Relaxed surfaces of SmCa2Ni2 (C2/m)

Miller indices refer to the conventional cell with roughly a = 13.5 Å, b = 3.9 Å, c = 10.2 Å, beta = 108.0°. A slab's termination, or an adsorbate's site, needn't be the most stable one. Unless it was free, the lattice is the bulk crystal's, which may come from another functional.

A (001) slab with N added as an adsorbate (8 Ca, 1 N, 8 Ni and 4 Sm atoms), relaxed in RPBE with the first 10 atoms held:
21
Lattice="1.9414 6.764 0 -7.7656 0 0 0 0 22.2752" pbc="T T F"
Ca -5.824 6.057 6.544
Ca -1.941 6.057 6.544
Ca -5.824 2.522 6.703
Ca -1.941 2.522 6.703
Ni -3.883 4.306 7.982
Ni 0 4.306 7.982
Ni -3.883 6.686 8.625
Ni 0 6.686 8.625
Sm -3.883 1.815 9.728
Sm 0 1.815 9.728
Sm -1.946 4.968 10.023
Sm -5.814 4.979 10.156
Ni -1.982 0.07 11.11
Ni -5.79 0.177 11.218
Ni -1.943 2.541 11.632
Ni -5.805 2.528 11.851
Ca -0.104 4.291 13.246
Ca -0.18 0.954 13.32
Ca -3.713 4.376 13.251
Ca -3.716 1.058 13.385
N -1.94 2.785 13.468

A (001) slab with N added as an adsorbate (8 Ca, 1 N, 8 Ni and 4 Sm atoms), relaxed in RPBE with the first 10 atoms held:
21
Lattice="1.9414 6.764 0 -7.7656 0 0 0 0 22.2752" pbc="T T F"
Ca -5.824 6.057 6.544
Ca -1.941 6.057 6.544
Ca -5.824 2.522 6.703
Ca -1.941 2.522 6.703
Ni -3.883 4.306 7.982
Ni 0 4.306 7.982
Ni -3.883 6.686 8.625
Ni 0 6.686 8.625
Sm -3.883 1.815 9.728
Sm 0 1.815 9.728
Sm -1.879 4.911 10.172
Sm -5.923 4.905 10.283
Ni -1.911 0.277 10.938
Ni -3.856 6.71 11.116
Ni -1.928 2.502 11.772
Ni -5.78 2.207 11.854
N 0.158 5.772 12.256
Ca -3.645 0.328 13.187
Ca -0.072 0.338 13.225
Ca -3.865 3.943 13.168
Ca 0.036 3.867 13.372

A (001) slab (8 Ca, 8 Ni and 4 Sm atoms), relaxed in RPBE with the first 10 atoms held:
20
Lattice="1.9414 6.764 0 -7.7656 0 0 0 0 22.2752" pbc="T T F"
Ca -5.824 6.057 6.544
Ca -1.941 6.057 6.544
Ca -5.824 2.522 6.703
Ca -1.941 2.522 6.703
Ni -3.883 4.306 7.982
Ni 0 4.306 7.982
Ni -3.883 6.686 8.625
Ni 0 6.686 8.625
Sm -3.883 1.815 9.728
Sm 0 1.815 9.728
Sm -5.822 4.954 10.046
Sm -1.939 4.954 10.047
Ni -5.826 0.087 11.143
Ni -1.939 0.086 11.144
Ni -5.822 2.465 11.794
Ni -1.941 2.463 11.794
Ca -3.881 4.251 13.069
Ca 0.001 4.251 13.069
Ca -3.883 0.711 13.226
Ca 0.001 0.713 13.226
